Relaxed structures: P63/mcm Ti5Si3(10-10) on P2/c Lu2WO6(001)

1 cell of Ti5Si3(10-10) on 1 of Lu2WO6(001), with [0001] along [010]; the film is strained by +2.1% and +0.2% in the plane and −0.4% along its normal. The learned potential PET-MAD placed the film on the substrate, for up to three pairs of terminations. DFT then relaxed up to 6 Å on each side of the interface, with the rest of the substrate held and the rest of the film rigid, and the same atoms of each slab alone.

The interface (16 Lu, 48 O, 12 Si, 20 Ti and 8 W atoms), relaxed in r2SCAN+rVV10:
104
Lattice="5.2086 0 0 0 7.4543 0 0 0 46.08" pbc="T T F"
O 1.168 1.781 6.544
O 5.042 6.751 6.687
O 3.694 3.152 6.791
Lu 1.858 3.941 6.923
O 2.34 6.14 6.951
W 1.247 0.182 7.322
O 0.281 4.489 8.452
O 2.74 0.702 8.559
Lu 3.921 6.093 8.582
Lu 4.202 2.48 8.672
O 0.215 0.376 8.909
O 2.709 4.088 8.984
O 0.749 2.714 10.195
W 1.251 4.483 10.228
O 2.399 6.123 10.286
Lu 1.681 0.713 10.582
O 5.024 5.592 10.62
O 3.381 2.053 10.898
O 1.823 4.286 11.989
O 0.165 0.738 12.174
Lu 3.568 5.606 12.278
O 2.797 0.177 12.548
W 3.932 1.838 12.645
O 4.481 3.596 12.645
O 2.504 2.248 13.901
O 5.023 5.966 13.856
Lu 1.242 0.15 14.116
Lu 0.957 3.877 14.116
O 2.504 5.506 14.331
O 5.023 1.788 14.376
O 4.481 4.158 15.587
W 3.932 5.916 15.587
O 2.797 0.123 15.684
Lu 3.568 2.148 15.954
O 0.165 7.016 16.057
O 1.823 3.468 16.243
O 3.386 5.717 17.354
O 5.043 2.169 17.54
Lu 1.641 7.037 17.643
O 2.411 1.608 17.913
W 1.277 3.269 18.01
O 0.727 5.027 18.01
O 0.185 7.397 19.221
O 2.705 3.679 19.266
Lu 3.966 1.581 19.481
Lu 4.252 5.308 19.481
O 0.185 3.219 19.741
O 2.705 6.937 19.697
O 2.411 1.554 21.049
O 0.727 5.589 20.952
W 1.277 7.347 20.952
Lu 1.641 3.579 21.319
O 5.043 0.992 21.423
O 3.386 4.899 21.608
O 1.825 7.158 22.725
O 0.136 3.523 22.904
Lu 3.572 1.031 23.042
O 2.779 3.043 23.285
W 3.953 4.711 23.335
O 4.468 6.482 23.361
O 2.547 5.075 24.596
O 5.048 1.304 24.701
Lu 1.206 2.997 24.865
Lu 0.94 6.792 24.894
O 5.098 4.743 25.012
O 2.426 0.997 25.076
W 3.814 1.525 26.346
Lu 3.623 4.98 26.502
O 4.42 7.073 26.563
O 2.549 3.015 26.68
O 5.121 2.882 26.847
O 1.794 6.065 26.853
Ti 3.633 0.034 28.43
Ti 1.108 5.694 28.498
Ti 2.313 2.819 28.663
Ti 4.909 2.737 28.805
Si 1.082 0.622 29.346
Si 3.696 5.01 29.348
Si 0.971 4.231 30.647
Si 3.533 1.375 30.655
Ti 2.316 6.512 31.044
Ti 4.923 6.584 31.04
Ti 0.977 1.899 31.641
Ti 3.605 3.724 31.62
Ti 3.624 0.918 33.171
Ti 1.025 4.686 33.17
Si 3.628 5.715 33.18
Si 1.022 7.345 33.183
Ti 1.021 1.875 34.785
Ti 3.619 3.725 34.79
Ti 2.32 6.527 35.305
Ti 4.925 6.527 35.306
Si 3.626 1.329 35.689
Si 1.018 4.269 35.688
Si 1.017 0.528 37.067
Si 3.623 5.072 37.069
Ti 2.32 2.8 37.435
Ti 4.925 2.801 37.439
Ti 3.623 0.013 37.985
Ti 1.018 5.589 37.984
Ti 1.014 1.074 39.489
Ti 3.623 4.531 39.491
Si 3.617 1.954 39.567
Si 1.023 3.651 39.566

The strained slab of P63/mcm Ti5Si3(10-10) alone (12 Si and 20 Ti atoms), relaxed in r2SCAN+rVV10:
32
Lattice="5.2086 0 0 0 7.4543 0 0 0 24" pbc="T T F"
Ti 3.556 0.07 6.528
Ti 0.952 5.415 6.525
Si 0.952 0.485 6.865
Si 3.557 4.999 6.873
Ti 2.254 2.742 6.99
Ti 4.858 2.742 6.99
Si 3.556 1.316 8.712
Si 0.952 4.17 8.711
Ti 2.254 6.47 8.892
Ti 4.858 6.47 8.892
Ti 0.952 1.751 9.457
Ti 3.556 3.734 9.46
Ti 3.557 0.843 11.143
Ti 0.952 4.644 11.142
Si 3.556 5.664 11.095
Si 0.952 7.277 11.094
Ti 0.954 1.819 12.717
Ti 3.553 3.67 12.723
Ti 2.254 6.472 13.238
Ti 4.859 6.471 13.238
Si 3.56 1.274 13.621
Si 0.952 4.214 13.62
Si 0.951 0.473 15
Si 3.556 5.017 15.002
Ti 2.254 2.745 15.367
Ti 4.859 2.746 15.372
Ti 0.952 5.533 15.917
Ti 3.557 7.411 15.917
Ti 0.947 1.018 17.421
Ti 3.557 4.476 17.423
Si 3.55 1.899 17.5
Si 0.956 3.596 17.498

The interface (16 Lu, 48 O, 12 Si, 20 Ti and 8 W atoms), relaxed in r2SCAN+rVV10:
104
Lattice="5.2086 0 0 0 7.4543 0 0 0 48" pbc="T T F"
O 2.037 0.87 6.985
O 0.066 6.546 8.147
W 1.328 0.436 8.474
O 0.496 2.238 8.547
Lu 1.212 4.472 8.472
O 2.45 6.17 8.565
O 2.64 0.897 9.868
O 5.128 4.483 10.029
Lu 3.919 6.3 10.067
O 2.451 4.023 10.238
Lu 4.263 2.369 10.273
O 0.094 0.431 10.44
O 0.687 2.741 11.746
W 1.252 4.483 11.704
O 2.458 6.103 11.732
Lu 1.588 0.678 11.971
O 5.108 5.643 12.159
O 3.339 2.046 12.348
O 1.823 4.286 13.442
O 0.165 0.738 13.627
Lu 3.568 5.606 13.731
O 2.797 0.177 14
W 3.932 1.838 14.097
O 4.481 3.596 14.098
O 5.023 5.966 15.308
O 2.504 2.248 15.353
Lu 1.242 0.15 15.569
Lu 0.957 3.877 15.569
O 5.023 1.788 15.829
O 2.504 5.506 15.784
O 4.481 4.158 17.039
W 3.932 5.916 17.04
O 2.797 0.123 17.137
Lu 3.568 2.148 17.406
O 0.165 7.016 17.51
O 1.823 3.468 17.695
O 3.386 5.717 18.807
O 5.043 2.169 18.992
Lu 1.641 7.037 19.096
O 2.411 1.608 19.366
W 1.277 3.269 19.463
O 0.727 5.027 19.463
O 2.705 3.679 20.718
O 0.185 7.397 20.674
Lu 3.966 1.581 20.934
Lu 4.252 5.308 20.934
O 2.705 6.937 21.149
O 0.185 3.219 21.194
O 0.727 5.589 22.405
W 1.277 7.347 22.405
O 2.411 1.554 22.502
Lu 1.641 3.579 22.771
O 5.043 0.992 22.875
O 3.386 4.899 23.06
O 1.853 7.161 24.18
O 0.111 3.55 24.344
Lu 3.592 1.058 24.478
O 2.745 3.057 24.799
W 3.924 4.701 24.815
O 4.45 6.485 24.846
O 5.125 1.314 26.097
O 2.511 5.135 26.179
Lu 0.955 6.735 26.179
Lu 1.193 3.001 26.345
O 2.523 0.917 26.544
O 5.056 4.675 26.505
W 3.977 0.961 27.785
Lu 3.555 4.753 28.047
O 4.911 6.769 28.058
O 4.499 2.788 28.337
O 1.928 3.325 28.366
O 2.674 0.015 28.948
Ti 3.131 2.098 29.85
Ti 0.673 3.758 29.839
Ti 4.406 6.832 30.192
Ti 1.851 6.714 30.463
Si 0.474 1.463 30.896
Si 3.278 4.563 30.874
Si 0.408 5.265 32.094
Si 3.163 0.733 32.156
Ti 1.839 3.029 32.481
Ti 4.447 2.983 32.559
Ti 0.551 0.163 33.132
Ti 3.092 5.817 33.122
Ti 0.51 4.85 34.645
Ti 3.172 1.163 34.664
Si 0.576 2.193 34.666
Si 3.11 3.81 34.666
Ti 0.537 0.204 36.279
Ti 3.147 5.808 36.273
Ti 1.843 3.005 36.794
Ti 4.446 3.006 36.794
Si 3.144 0.748 37.176
Si 0.543 5.262 37.177
Si 0.54 1.551 38.558
Si 3.143 4.461 38.556
Ti 1.843 6.734 38.928
Ti 4.446 6.733 38.923
Ti 3.144 2.068 39.472
Ti 0.54 3.946 39.473
Ti 0.54 1.01 40.979
Ti 3.14 5.007 40.977
Si 3.149 0.13 41.054
Si 0.534 5.888 41.056

The interface (16 Lu, 48 O, 12 Si, 20 Ti and 8 W atoms), relaxed in r2SCAN+rVV10:
104
Lattice="5.2086 0 0 0 7.4543 0 0 0 48" pbc="T T F"
O 2.037 0.87 6.977
O 0.066 6.546 8.139
W 1.328 0.436 8.466
O 0.496 2.238 8.539
Lu 1.212 4.472 8.464
O 2.45 6.17 8.557
O 2.64 0.897 9.86
O 5.128 4.483 10.021
Lu 3.919 6.3 10.059
O 2.451 4.023 10.23
Lu 4.263 2.369 10.265
O 0.094 0.431 10.432
O 0.687 2.741 11.738
W 1.252 4.483 11.696
O 2.458 6.103 11.724
Lu 1.588 0.678 11.963
O 5.108 5.643 12.151
O 3.339 2.046 12.34
O 1.823 4.286 13.434
O 0.165 0.738 13.619
Lu 3.568 5.606 13.723
O 2.797 0.177 13.992
W 3.932 1.838 14.089
O 4.481 3.596 14.09
O 2.504 2.248 15.345
O 5.023 5.966 15.3
Lu 1.242 0.15 15.56
Lu 0.957 3.877 15.56
O 5.023 1.788 15.821
O 2.504 5.506 15.776
O 4.481 4.158 17.031
W 3.932 5.916 17.032
O 2.797 0.123 17.129
Lu 3.568 2.148 17.398
O 0.165 7.016 17.502
O 1.823 3.468 17.687
O 3.386 5.717 18.799
O 5.043 2.169 18.984
Lu 1.641 7.037 19.088
O 2.411 1.608 19.358
W 1.277 3.269 19.455
O 0.727 5.027 19.455
O 2.705 3.679 20.71
O 0.185 7.397 20.666
Lu 3.966 1.581 20.926
Lu 4.252 5.308 20.926
O 2.705 6.937 21.141
O 0.185 3.219 21.186
O 0.727 5.589 22.397
W 1.277 7.347 22.397
O 2.411 1.554 22.494
Lu 1.641 3.579 22.764
O 5.043 0.992 22.867
O 3.386 4.899 23.052
O 1.821 7.178 24.166
O 0.148 3.55 24.326
Lu 3.588 1.02 24.512
O 2.783 3.036 24.772
W 3.945 4.668 24.791
O 4.47 6.445 24.811
O 5.046 1.34 26.044
O 2.473 5.166 26.035
Lu 0.916 6.827 26.211
Lu 1.25 2.944 26.369
O 5.05 4.625 26.493
O 2.525 0.846 26.653
Lu 3.563 5.131 27.885
O 4.704 6.993 27.922
W 3.958 1.403 27.955
O 2.78 3.133 27.991
O 0.276 2.258 28.34
Ti 2.019 3.225 29.906
O 3.351 1.542 30.006
Si 1.839 5.955 29.967
Ti 4.526 7.244 29.972
Si 4.927 4.545 30.158
Ti 2.022 0.619 31.512
Ti 4.602 2.449 31.569
Ti 3.346 5.261 32.041
Ti 0.765 5.325 32.235
Si 1.986 3.023 32.51
Si 4.618 0.06 32.554
Si 4.63 3.809 33.865
Si 2.127 6.768 33.866
Ti 3.339 1.574 34.24
Ti 0.733 1.54 34.257
Ti 2.041 4.362 34.797
Ti 4.665 6.196 34.82
Si 4.636 0.757 36.388
Si 2.034 2.36 36.388
Ti 4.639 3.429 36.388
Ti 2.03 7.142 36.388
Ti 2.033 4.336 37.98
Ti 4.637 6.232 37.977
Ti 0.732 1.557 38.564
Ti 3.335 1.559 38.562
Si 4.639 3.851 38.842
Si 2.035 6.718 38.841
Si 4.637 0.105 40.411
Si 2.034 3.011 40.417
Ti 0.731 5.287 40.591
Ti 3.334 5.286 40.59
Ti 2.031 0.536 41.017
Ti 4.638 2.582 41.018

The strained slab of P63/mcm Ti5Si3(10-10) alone (12 Si and 20 Ti atoms), relaxed in r2SCAN+rVV10:
32
Lattice="5.2086 0 0 0 7.4543 0 0 0 25.6" pbc="T T F"
Si 4.5 4.47 7.248
Si 1.914 6.075 7.248
Ti 1.899 3.48 7.347
Ti 4.515 7.065 7.347
Ti 1.906 0.595 8.852
Ti 4.509 2.495 8.852
Ti 0.603 5.272 9.385
Ti 3.207 5.272 9.392
Si 4.51 0.097 9.78
Si 1.904 2.993 9.78
Si 4.511 3.812 11.157
Si 1.904 6.733 11.157
Ti 0.603 1.545 11.542
Ti 3.207 1.545 11.541
Ti 1.906 4.346 12.08
Ti 4.509 6.199 12.079
Si 4.509 0.743 13.672
Si 1.906 2.346 13.672
Ti 4.512 3.416 13.673
Ti 1.902 7.128 13.672
Ti 1.905 4.323 15.265
Ti 4.509 6.218 15.262
Ti 0.604 1.543 15.848
Ti 3.208 1.545 15.847
Si 4.512 3.838 16.127
Si 1.907 6.705 16.126
Si 4.509 0.091 17.696
Si 1.907 2.997 17.701
Ti 0.603 5.274 17.875
Ti 3.207 5.272 17.874
Ti 1.903 0.522 18.302
Ti 4.511 2.568 18.302
